Relaxed point defects in Cu2GeSe2S (Imm2)

Each is one defect in a periodic cell, named by the atoms that it adds and removes. Nearby atoms may have rearranged, and its site needn't be the most stable one. Unless it was free, the lattice is the bulk crystal's, which may come from another functional.

One Se vacancy (Cu16Ge8S8Se15), relaxed in r2SCAN:
47
Lattice="7.8293 0 -5.4161 -15.6587 0 0 0 11.5727 0" pbc="T T T"
Ge 0 11.563 -5.38
Cu 0 3.937 -5.334
Ge -7.829 0.319 -5.119
Se -7.829 9.651 -4.182
Se -3.947 1.949 -4.147
Se 3.947 1.949 -4.147
S -3.908 5.776 -4.086
S 0 5.805 -4.083
S 3.908 5.776 -4.086
Se -3.918 9.591 -4.064
Se 0 9.597 -4.069
Se 3.918 9.591 -4.064
Se 0 1.931 -4.028
S -7.829 5.804 -4.029
Cu -9.735 9.714 -2.773
Cu -5.924 9.714 -2.773
Cu -2.009 1.76 -2.724
Cu 2.009 1.76 -2.724
Ge -9.811 5.777 -2.693
Ge -5.848 5.777 -2.693
Ge -1.957 5.779 -2.713
Ge 1.957 5.779 -2.713
Cu -1.954 9.738 -2.705
Cu 1.954 9.738 -2.705
Cu -10.17 1.798 -2.424
Cu -5.488 1.798 -2.424
Se -1.968 3.802 -1.397
Se 1.968 3.802 -1.397
Se -9.792 7.737 -1.371
Se -5.867 7.737 -1.371
Se -1.959 7.737 -1.375
Se 1.959 7.737 -1.375
S -9.8 11.493 -1.359
S -5.859 11.493 -1.359
Se -9.749 3.823 -1.349
Se -5.91 3.823 -1.349
S -13.71 11.545 -1.344
S -1.949 11.545 -1.344
Cu 0 4.434 -0.298
Cu -11.737 3.988 -0.031
Cu -3.922 3.988 -0.031
Cu -11.746 7.605 -0.011
Cu -7.829 7.619 -0.027
Cu -3.912 7.605 -0.011
Cu 0 7.583 -0.025
Ge -11.814 11.518 -0.011
Ge -3.845 11.518 -0.011

One Cu vacancy (Cu15Ge8S8Se16), relaxed in r2SCAN:
47
Lattice="7.8293 0 -5.4161 -15.6587 0 0 0 11.5727 0" pbc="T T T"
Ge -7.829 0.01 -5.351
Ge -3.92 0.015 -5.394
Ge 0 0.014 -5.393
Ge 3.92 0.015 -5.394
Cu -7.829 7.558 -5.397
Cu -3.936 7.606 -5.413
Cu 3.936 7.606 -5.413
Se -7.829 2.017 -4.176
Se -3.915 1.975 -4.058
Se 0 1.966 -4.051
Se 3.915 1.975 -4.058
S -7.829 5.738 -4.051
S -3.944 5.773 -4.079
S 0 5.79 -4.075
S 3.944 5.773 -4.079
Se -7.829 9.58 -4.076
Se -3.915 9.614 -4.071
Se 0 9.618 -4.071
Se 3.915 9.614 -4.071
Cu -9.728 1.84 -2.753
Cu -5.931 1.84 -2.753
Cu -1.968 1.887 -2.667
Cu 1.968 1.887 -2.667
Ge -1.971 5.735 -2.671
Ge 1.971 5.735 -2.671
Ge -9.744 5.791 -2.695
Ge -5.915 5.791 -2.695
Cu -9.782 9.747 -2.706
Cu -5.877 9.747 -2.706
Cu -1.958 9.741 -2.702
Cu 1.958 9.741 -2.702
S -9.78 0.018 -1.376
S -5.879 0.018 -1.376
S -1.953 0.003 -1.36
S 1.953 0.003 -1.36
Se -9.796 3.827 -1.363
Se -5.863 3.827 -1.363
Se -9.799 7.749 -1.353
Se -5.86 7.749 -1.353
Se -1.946 7.732 -1.375
Se 1.946 7.732 -1.375
Se -1.847 3.848 -1.31
Se 1.847 3.848 -1.31
Cu -11.8 3.952 -0.052
Cu -3.859 3.952 -0.052
Cu -7.829 3.953 -0.003
Cu -7.829 7.617 -0.006
